Relaxed structures: Fm-3m LaBi(100) on Fd-3m LaNi2(100)

5 cells of LaBi(100) on 4 of LaNi2(100), with [031] along [011]; the film is strained by −1.8% and −1.8% in the plane and +0.5% along its normal. The learned potential PET-MAD placed the film on the substrate, for up to three pairs of terminations. DFT then relaxed up to 6 Å on each side of the interface, with the rest of the substrate held and the rest of the film rigid, and the same atoms of each slab alone.

The interface (20 Bi, 48 La and 56 Ni atoms), relaxed in r2SCAN+rVV10:
124
Lattice="10.2909 0 0 0 10.2909 0 0 0 38.4" pbc="T T F"
La 2.571 5.134 7.174
La 7.716 5.134 7.174
La 2.571 10.28 7.174
La 7.716 10.28 7.174
Ni 0 1.243 8.263
Ni 5.145 1.243 8.263
Ni 0 3.894 8.269
Ni 5.146 3.894 8.269
Ni 0 6.389 8.263
Ni 5.145 6.389 8.263
Ni 0 9.039 8.269
Ni 5.146 9.039 8.269
La 2.573 2.563 9.036
La 7.718 2.563 9.036
La 2.573 7.708 9.036
La 7.718 7.708 9.036
Ni 1.337 5.142 9.927
Ni 3.805 5.142 9.929
Ni 6.483 5.142 9.927
Ni 8.951 5.142 9.929
Ni 1.337 10.287 9.927
Ni 3.805 10.288 9.929
Ni 6.483 10.287 9.927
Ni 8.951 10.288 9.929
La 0.002 2.573 10.87
La 5.148 2.573 10.87
La 0.002 7.718 10.87
La 5.148 7.718 10.87
Ni 2.574 1.291 11.756
Ni 7.719 1.291 11.756
Ni 2.574 3.853 11.755
Ni 7.719 3.853 11.755
Ni 2.574 6.437 11.756
Ni 7.719 6.437 11.756
Ni 2.574 8.998 11.755
Ni 7.719 8.998 11.755
La 0 0 12.657
La 5.145 0 12.657
La 0 5.145 12.657
La 5.145 5.145 12.657
Ni 1.286 2.573 13.567
Ni 3.859 2.573 13.567
Ni 6.432 2.573 13.567
Ni 9.005 2.573 13.567
Ni 1.286 7.718 13.567
Ni 3.859 7.718 13.567
Ni 6.432 7.718 13.567
Ni 9.005 7.718 13.567
La 2.569 0.003 14.499
La 2.578 5.128 14.501
La 7.7 5.148 14.47
La 7.738 10.284 14.493
Ni 5.173 1.284 15.348
Ni 0.002 1.337 15.38
Ni 5.155 3.82 15.372
Ni 10.253 3.881 15.381
Ni 5.144 6.429 15.368
Ni 10.264 6.464 15.375
Ni 0.02 9.012 15.363
Ni 5.165 8.964 15.351
La 7.745 2.608 16.329
La 2.556 7.704 16.334
La 7.74 7.675 16.343
La 2.575 2.563 16.361
Ni 9.084 0.056 17.099
Ni 3.93 5.063 17.12
Ni 1.254 5.2 17.09
Ni 3.875 10.229 17.059
Ni 6.437 10.246 17.083
Ni 1.235 0.092 17.155
Ni 6.359 5.071 17.151
Ni 9 5.245 17.224
La 5.212 2.022 18.381
La 0.004 3.096 18.435
La 5.051 7.599 18.364
La 0.082 7.949 18.406
Ni 7.728 8.978 18.7
Ni 7.843 1.143 18.781
Ni 2.706 3.905 18.834
Ni 2.53 6.316 18.834
Ni 2.542 1.233 18.872
Ni 7.581 3.975 18.878
Ni 7.555 6.399 18.938
Ni 2.649 9.111 18.861
Bi 3.956 0.308 21.06
Bi 7.949 2.483 21.05
Bi 1.637 4.581 21.189
La 7.044 9.602 21.23
La 0.899 1.329 21.277
La 4.71 3.587 21.291
La 8.888 5.636 21.292
Bi 5.865 6.555 21.348
La 2.783 7.594 21.482
Bi 10.066 8.663 21.532
La 3.845 0.399 24.585
Bi 0.753 1.437 24.591
La 7.951 2.455 24.573
Bi 4.863 3.484 24.576
La 1.773 4.512 24.599
Bi 8.979 5.526 24.624
La 5.911 6.58 24.64
Bi 6.921 9.676 24.605
Bi 2.821 7.604 24.725
La 10.005 8.63 24.704
Bi 3.838 0.397 27.924
Bi 7.955 2.455 27.924
Bi 1.78 4.514 27.924
Bi 5.896 6.572 27.924
Bi 10.013 8.63 27.924
La 0.752 1.428 27.965
La 4.869 3.486 27.965
La 8.985 5.545 27.965
La 2.81 7.603 27.965
La 6.927 9.661 27.965
La 3.839 0.402 31.142
La 7.955 2.46 31.142
La 1.781 4.519 31.142
La 5.897 6.577 31.142
La 10.014 8.635 31.142
Bi 0.754 1.429 31.275
Bi 4.87 3.487 31.275
Bi 8.986 5.546 31.275
Bi 2.812 7.604 31.275
Bi 6.928 9.662 31.275

The strained slab of Fm-3m LaBi(100) alone (20 Bi and 20 La atoms), relaxed in r2SCAN+rVV10:
40
Lattice="10.2909 0 0 0 10.2909 0 0 0 23.04" pbc="T T F"
Bi 3.852 0.376 6.478
Bi 7.968 2.434 6.478
Bi 1.793 4.492 6.478
Bi 5.91 6.55 6.478
Bi 10.026 8.608 6.478
La 0.764 1.405 6.641
La 4.881 3.463 6.641
La 8.997 5.521 6.64
La 2.823 7.579 6.641
La 6.939 9.637 6.64
La 3.851 0.375 9.855
Bi 0.764 1.404 9.892
La 7.967 2.433 9.855
Bi 4.881 3.462 9.892
La 1.793 4.491 9.855
Bi 8.997 5.521 9.892
La 5.909 6.549 9.855
Bi 2.822 7.579 9.892
La 10.027 8.607 9.854
Bi 6.939 9.637 9.892
Bi 3.852 0.373 13.171
La 0.766 1.404 13.212
Bi 7.968 2.431 13.171
La 4.882 3.462 13.212
Bi 1.794 4.49 13.171
La 8.999 5.521 13.212
Bi 5.91 6.548 13.171
La 2.824 7.579 13.212
Bi 10.026 8.606 13.171
La 6.941 9.637 13.212
La 3.853 0.378 16.388
La 7.969 2.436 16.388
La 1.795 4.495 16.388
La 5.911 6.553 16.388
La 10.027 8.611 16.388
Bi 0.767 1.405 16.521
Bi 4.884 3.463 16.521
Bi 9 5.522 16.521
Bi 2.826 7.58 16.521
Bi 6.942 9.638 16.521

The interface (20 Bi, 48 La and 56 Ni atoms), relaxed in r2SCAN+rVV10:
124
Lattice="10.2909 0 0 0 10.2909 0 0 0 38.4" pbc="T T F"
La 2.554 2.595 6.634
La 7.7 2.595 6.634
La 2.554 7.74 6.634
La 7.7 7.74 6.634
Ni 2.533 0.008 7.105
Ni 7.679 0.008 7.105
Ni 2.533 5.153 7.105
Ni 7.679 5.153 7.105
La 5.144 0.013 8.938
La 10.29 0.013 8.938
La 5.144 5.158 8.938
La 10.29 5.158 8.938
Ni 2.575 1.357 9.021
Ni 7.72 1.357 9.021
Ni 2.577 3.792 9.023
Ni 7.722 3.792 9.023
Ni 2.575 6.502 9.021
Ni 7.72 6.502 9.021
Ni 2.577 8.937 9.023
Ni 7.722 8.937 9.023
Ni 1.204 2.573 10.608
Ni 3.943 2.573 10.607
Ni 6.35 2.573 10.608
Ni 9.089 2.573 10.607
Ni 1.204 7.719 10.608
Ni 3.943 7.718 10.607
Ni 6.35 7.719 10.608
Ni 9.089 7.718 10.607
La 2.569 5.143 11.392
La 7.715 5.143 11.392
La 2.569 10.289 11.392
La 7.715 10.289 11.392
Ni 5.144 1.255 12.323
Ni 10.29 1.255 12.323
Ni 0 3.892 12.326
Ni 5.145 3.892 12.326
Ni 5.144 6.4 12.323
Ni 10.29 6.4 12.323
Ni 0 9.038 12.326
Ni 5.145 9.038 12.326
La 2.573 2.573 13.217
La 7.718 2.573 13.217
La 2.573 7.718 13.217
La 7.718 7.718 13.217
Ni 1.279 0.001 14.091
Ni 6.377 0.015 14.092
Ni 9.031 0.027 14.066
Ni 1.377 5.155 14.103
Ni 8.932 5.181 14.084
Ni 3.873 10.268 14.112
Ni 3.904 5.141 14.182
Ni 6.404 5.15 14.171
La 5.163 2.718 15.07
La 0.063 7.372 15.136
La 5.115 7.526 15.118
La 0.002 3.124 15.206
Ni 7.717 1.262 15.808
Ni 7.665 9.109 15.767
Ni 2.612 1.25 15.851
Ni 7.692 6.44 15.9
Ni 2.534 8.986 15.904
Ni 2.721 3.888 15.977
Ni 7.638 4.057 16.033
Ni 2.623 6.331 16.01
La 10.264 0.146 16.589
La 5.045 10.215 16.856
Ni 9.061 8.085 17.379
Ni 6.419 2.417 17.464
Ni 9.027 2.579 17.467
Ni 1.444 2.416 17.627
Ni 6.605 7.846 17.568
Ni 3.805 2.444 17.742
La 5.151 5.097 17.735
Ni 1.258 7.73 17.69
Ni 3.715 7.698 17.729
La 1.686 4.928 18.392
La 8.634 6.15 18.784
La 2.337 10.043 18.894
La 7.632 9.989 18.988
Ni 5.194 1.549 19.409
Ni 0.016 2.099 19.44
Ni 5.323 7.419 19.432
La 7.698 3.185 19.468
Ni 10.141 8.372 19.541
Bi 4.174 5.758 21.151
La 3.292 2.647 21.437
Bi 0.07 3.902 21.452
Bi 8.447 7.958 21.711
La 5.264 8.812 21.738
La 1.198 6.946 21.839
La 9.6 0.719 21.927
Bi 6.363 1.575 21.869
La 7.19 4.914 22.1
Bi 2.291 9.925 22.059
Bi 3.269 2.816 24.952
La 0.205 3.821 25.107
La 4.275 5.873 25.126
Bi 1.212 6.902 25.13
La 8.42 7.955 25.131
Bi 5.332 8.932 25.107
Bi 9.441 0.759 25.177
La 6.325 1.736 25.155
Bi 7.383 4.852 25.226
La 2.259 10.013 25.222
Bi 6.353 1.763 28.434
Bi 0.179 3.821 28.434
Bi 4.295 5.879 28.434
Bi 8.411 7.937 28.434
Bi 2.237 9.995 28.434
La 9.442 0.736 28.475
La 3.267 2.794 28.475
La 7.384 4.852 28.475
La 1.209 6.91 28.475
La 5.326 8.968 28.475
La 6.354 1.768 31.651
La 0.18 3.826 31.651
La 4.296 5.884 31.651
La 8.412 7.942 31.651
La 2.238 10.001 31.651
Bi 9.443 0.737 31.784
Bi 3.269 2.795 31.784
Bi 7.385 4.853 31.784
Bi 1.211 6.911 31.784
Bi 5.327 8.969 31.784

The interface (20 Bi, 48 La and 56 Ni atoms), relaxed in r2SCAN+rVV10:
124
Lattice="10.2909 0 0 0 10.2909 0 0 0 38.4" pbc="T T F"
Ni 0.004 1.285 7.058
Ni 5.149 1.285 7.058
La 2.572 2.581 7.099
La 7.718 2.581 7.099
Ni 0.002 3.862 7.061
Ni 5.147 3.862 7.061
Ni 0.004 6.431 7.058
Ni 5.149 6.431 7.058
La 2.572 7.727 7.099
La 7.718 7.727 7.099
Ni 0.002 9.008 7.061
Ni 5.147 9.008 7.061
Ni 1.368 0.002 8.584
Ni 3.78 0 8.585
Ni 6.513 0.002 8.584
Ni 8.926 0 8.585
Ni 1.368 5.147 8.584
Ni 3.78 5.145 8.585
Ni 6.513 5.147 8.584
Ni 8.926 5.145 8.585
La 0.001 2.571 9.39
La 5.146 2.571 9.39
La 0.001 7.716 9.39
La 5.146 7.716 9.39
Ni 2.575 1.32 10.311
Ni 7.72 1.32 10.311
Ni 2.573 3.825 10.309
Ni 7.719 3.825 10.309
Ni 2.575 6.466 10.311
Ni 7.72 6.466 10.311
Ni 2.573 8.971 10.309
Ni 7.719 8.971 10.309
La 0.002 5.143 11.2
La 5.147 5.143 11.2
La 0.002 10.288 11.2
La 5.147 10.288 11.2
Ni 1.286 2.573 12.122
Ni 3.859 2.573 12.122
Ni 6.432 2.573 12.122
Ni 9.005 2.573 12.122
Ni 1.286 7.718 12.122
Ni 3.859 7.718 12.122
Ni 6.432 7.718 12.122
Ni 9.005 7.718 12.122
La 2.573 0 13.031
La 7.718 0 13.031
La 2.573 5.145 13.031
La 7.718 5.145 13.031
Ni 10.272 1.246 13.886
Ni 5.119 1.298 13.899
Ni 0.024 3.842 13.903
Ni 5.162 3.893 13.886
Ni 5.168 6.486 13.945
Ni 10.272 8.937 13.944
Ni 0.028 6.432 13.951
Ni 5.12 9.011 13.963
La 7.722 2.574 14.749
La 2.556 2.574 14.792
La 7.663 7.72 14.911
La 2.633 7.719 14.956
Ni 3.76 0.047 15.716
Ni 1.398 5.091 15.689
Ni 9.138 5.107 15.734
Ni 6.512 5.222 15.697
Ni 4.033 5.262 15.727
Ni 1.123 10.178 15.715
Ni 8.926 10.217 15.68
Ni 6.297 0.032 15.752
La 10.171 2.446 16.53
La 5.239 2.673 16.488
La 0.034 7.417 16.904
La 5.096 8.107 17.135
Ni 2.16 1.326 17.396
Ni 2.975 3.817 17.406
Ni 7.506 1.232 17.489
Ni 7.927 3.904 17.472
Ni 2.782 6.358 17.547
Ni 7.912 6.403 17.52
Ni 7.57 9.025 17.502
Ni 2.343 9.103 17.574
La 5.776 5.211 18.466
La 9.653 10.19 18.505
La 4.176 0.772 18.627
La 0.935 4.538 18.551
Bi 7.698 2.603 19.902
La 2.524 7.805 20.57
La 8.662 5.809 21.265
La 6.691 9.826 21.35
Bi 5.554 6.792 21.357
Bi 9.794 8.832 21.47
La 0.518 1.665 21.6
La 4.531 3.659 21.581
Bi 1.504 4.792 21.636
Bi 3.539 0.527 21.675
Bi 8.665 5.729 24.648
La 5.582 6.801 24.73
Bi 6.668 9.882 24.686
Bi 0.453 1.639 24.805
Bi 4.59 3.688 24.792
Bi 2.525 7.806 24.752
La 9.752 8.809 24.769
La 3.564 0.568 24.867
La 7.667 2.664 24.882
La 1.479 4.758 24.85
Bi 3.549 0.603 28.09
La 0.464 1.634 28.13
Bi 7.666 2.661 28.09
La 4.58 3.692 28.13
Bi 1.491 4.719 28.09
La 8.696 5.75 28.13
Bi 5.608 6.777 28.09
La 2.522 7.809 28.13
Bi 9.724 8.836 28.09
La 6.638 9.867 28.13
La 3.55 0.608 31.307
La 7.667 2.666 31.307
La 1.492 4.724 31.307
La 5.609 6.782 31.307
La 9.725 8.841 31.307
Bi 0.465 1.635 31.44
Bi 4.581 3.693 31.44
Bi 8.698 5.751 31.44
Bi 2.523 7.809 31.44
Bi 6.639 9.868 31.44
